Relaxed structures: GaAs/Al0.875Ga0.125As0.5P0.5 on GaAs(001)

Each layer is strained to the substrate's lattice, and an alloy is one quasirandom cell.

A superlattice of the two layers (Al20As38Ga28P10), relaxed in r2SCAN:
96
Lattice="7.9917 0 0 0 7.9917 0 0 0 33.359" pbc="T T T"
Ga 0.002 3.999 0.747
Ga 3.994 4.034 0.717
Ga 4.003 7.954 0.704
Ga 7.984 7.988 0.732
As 2.006 4.003 2.14
As 5.986 4.004 2.14
As 2.005 7.985 2.122
As 5.986 7.983 2.137
Ga 2.006 1.994 3.534
Ga 5.985 1.998 3.537
Ga 1.998 5.997 3.547
Ga 5.993 5.994 3.553
As 0 1.997 4.941
As 3.995 1.996 4.957
As 0.001 5.995 4.958
As 3.994 5.995 4.96
Ga 0 0.003 6.363
Ga 3.995 0.001 6.368
Ga 0 3.993 6.361
Ga 3.995 3.995 6.366
As 1.996 0.001 7.775
As 5.995 0.001 7.775
As 1.996 3.995 7.775
As 5.995 3.995 7.775
Ga 1.997 1.998 9.184
Ga 5.994 1.997 9.186
Ga 1.997 5.994 9.183
Ga 5.994 5.995 9.184
As 0.001 1.996 10.593
As 3.994 1.997 10.592
As 0.001 5.995 10.593
As 3.994 5.995 10.594
Ga 0.003 0 12.004
Ga 3.993 0.002 12.004
Ga 0 3.996 11.997
Ga 3.996 3.995 11.999
As 1.998 0.002 13.425
As 5.994 0.002 13.408
As 1.996 3.994 13.406
As 5.995 3.993 13.404
Ga 1.992 2.009 14.831
Ga 6.001 1.999 14.82
Ga 1.998 5.983 14.823
Ga 5.993 5.992 14.808
As 4.002 2.003 16.229
As 4.003 5.989 16.226
As 7.984 5.986 16.228
As 7.987 2.006 16.252
Ga 4.036 3.997 17.648
Al 4.001 7.991 17.624
Al 7.989 7.979 17.634
Al 7.949 4.01 17.664
As 2.003 4 19.03
P 5.987 4.005 19.018
As 2.005 7.987 19.033
As 5.989 7.984 19.038
Al 2.003 2 20.432
Al 5.991 2.052 20.376
Al 5.954 5.942 20.407
Ga 2.043 5.99 20.455
As 4.014 2.013 21.812
As 7.975 2.015 21.81
P 4.016 5.978 21.795
As 7.976 5.978 21.806
Al 4.045 7.94 23.143
Al 0 4 23.238
Al 3.999 4.047 23.188
Al 7.943 7.989 23.193
P 2.014 4.012 24.527
P 5.979 4.012 24.527
As 2.015 7.977 24.529
P 5.977 7.976 24.531
Al 5.946 2.003 25.821
Al 2.047 2.049 25.866
Al 2.001 5.944 25.909
Al 5.989 5.988 25.864
P 4.011 2.013 27.201
As 7.978 2.013 27.205
P 4.01 5.978 27.199
P 7.975 5.977 27.198
Ga 4.045 4 28.544
Al 7.987 7.939 28.538
Al 4 7.987 28.492
Al 7.938 4.048 28.584
As 2.009 4.009 29.922
P 5.978 4.014 29.94
As 2.014 7.977 29.917
As 5.977 7.976 29.927
Al 2.002 1.997 31.304
Al 5.99 2.039 31.268
Al 5.934 5.955 31.321
Ga 2.057 5.991 31.354
As 4.005 2.004 32.691
As 7.983 2.006 32.688
P 4.004 5.986 32.711
As 7.984 5.986 32.686
